Relaxed structures: P63mc ZnO(11-20) on P-43m Cu3TaS4(100)

2 cells of ZnO(11-20) on 2 of Cu3TaS4(100), with [1-10-1] along [011]; the film is strained by +4.7% and −2.7% in the plane and −0.7% along its normal. The learned potential PET-MAD placed the film on the substrate, for up to three pairs of terminations. DFT then relaxed up to 6 Å on each side of the interface, with the rest of the substrate held and the rest of the film rigid, and the same atoms of each slab alone.

The strained slab of P63mc ZnO(11-20) alone (56 O and 56 Zn atoms), relaxed in r2SCAN+rVV10:
112
Lattice="5.4481 5.4481 0 -5.4481 5.4481 0 0 0 34.56" pbc="T T F"
O 0.903 1.271 6.883
O -0.986 3.994 6.884
O 0.903 6.718 6.884
O -0.985 9.442 6.884
Zn -0.72 2.175 7.12
Zn -4.81 4.899 7.118
Zn 0.638 4.899 7.118
Zn -0.72 7.623 7.12
Zn 1.818 2.018 8.424
Zn -1.901 4.741 8.425
Zn 3.547 4.741 8.425
Zn 1.818 7.465 8.424
O -3.715 4.002 8.468
O 1.733 4.002 8.468
O -1.816 6.726 8.469
O 3.632 6.726 8.469
O 0.895 1.287 10.059
Zn -0.938 2.023 10.094
O -0.978 4.011 10.06
Zn -4.593 4.747 10.094
Zn 0.855 4.747 10.094
O 0.895 6.736 10.06
Zn -0.938 7.471 10.094
O -0.977 9.459 10.06
Zn 1.77 2.014 11.665
O -3.685 4.002 11.672
O 1.763 4.002 11.672
Zn -1.854 4.737 11.666
Zn 3.594 4.737 11.666
O -1.846 6.726 11.671
O 3.603 6.726 11.671
Zn 1.77 7.462 11.665
O 0.878 1.284 13.265
Zn -0.959 2.014 13.266
O -0.96 4.007 13.267
Zn -4.576 4.738 13.266
Zn 0.872 4.738 13.266
O 0.878 6.732 13.265
Zn -0.959 7.462 13.266
O -0.96 9.455 13.267
Zn 1.765 2.014 14.87
O -3.684 4.007 14.871
O 1.764 4.007 14.871
Zn -1.852 4.738 14.87
Zn 3.596 4.738 14.87
O -1.846 6.732 14.87
O 3.602 6.732 14.87
Zn 1.765 7.462 14.87
O 0.878 1.284 16.474
Zn -0.959 2.014 16.474
O -0.96 4.007 16.475
Zn -4.576 4.738 16.475
Zn 0.872 4.738 16.475
O 0.878 6.732 16.474
Zn -0.959 7.462 16.474
O -0.96 9.455 16.475
Zn 1.765 2.014 18.078
O -3.684 4.007 18.079
O 1.764 4.007 18.079
Zn -1.852 4.738 18.079
Zn 3.596 4.738 18.079
O -1.846 6.732 18.078
O 3.602 6.732 18.078
Zn 1.765 7.462 18.078
O 0.878 1.284 19.682
Zn -0.959 2.014 19.682
O -0.96 4.007 19.683
Zn -4.576 4.738 19.683
Zn 0.872 4.738 19.683
O 0.878 6.732 19.682
Zn -0.959 7.462 19.682
O -0.96 9.455 19.683
Zn 1.765 2.014 21.286
O -3.684 4.007 21.288
O 1.764 4.007 21.288
Zn -1.852 4.738 21.287
Zn 3.596 4.738 21.287
O -1.846 6.732 21.286
O 3.602 6.732 21.286
Zn 1.765 7.462 21.286
O 0.878 1.284 22.89
Zn -0.959 2.014 22.89
O -0.96 4.007 22.892
Zn -4.576 4.738 22.891
Zn 0.872 4.738 22.891
O 0.878 6.732 22.89
Zn -0.959 7.462 22.89
O -0.96 9.455 22.892
Zn 1.785 2.029 24.466
O -3.701 4.017 24.498
O 1.747 4.017 24.498
Zn -1.869 4.753 24.466
Zn 3.579 4.753 24.466
O -1.831 6.741 24.499
O 3.618 6.741 24.499
Zn 1.785 7.477 24.466
O 0.908 1.283 26.092
Zn -0.907 2.022 26.135
O -0.992 4.008 26.092
Zn -4.625 4.746 26.134
Zn 0.823 4.746 26.134
O 0.908 6.731 26.092
Zn -0.907 7.47 26.135
O -0.992 9.456 26.092
Zn 2.003 2.179 27.441
Zn -2.087 4.904 27.442
Zn 3.362 4.904 27.442
Zn 2.003 7.627 27.441
O -3.708 3.998 27.674
O 1.74 3.998 27.674
O -1.821 6.724 27.677
O 3.627 6.724 27.677
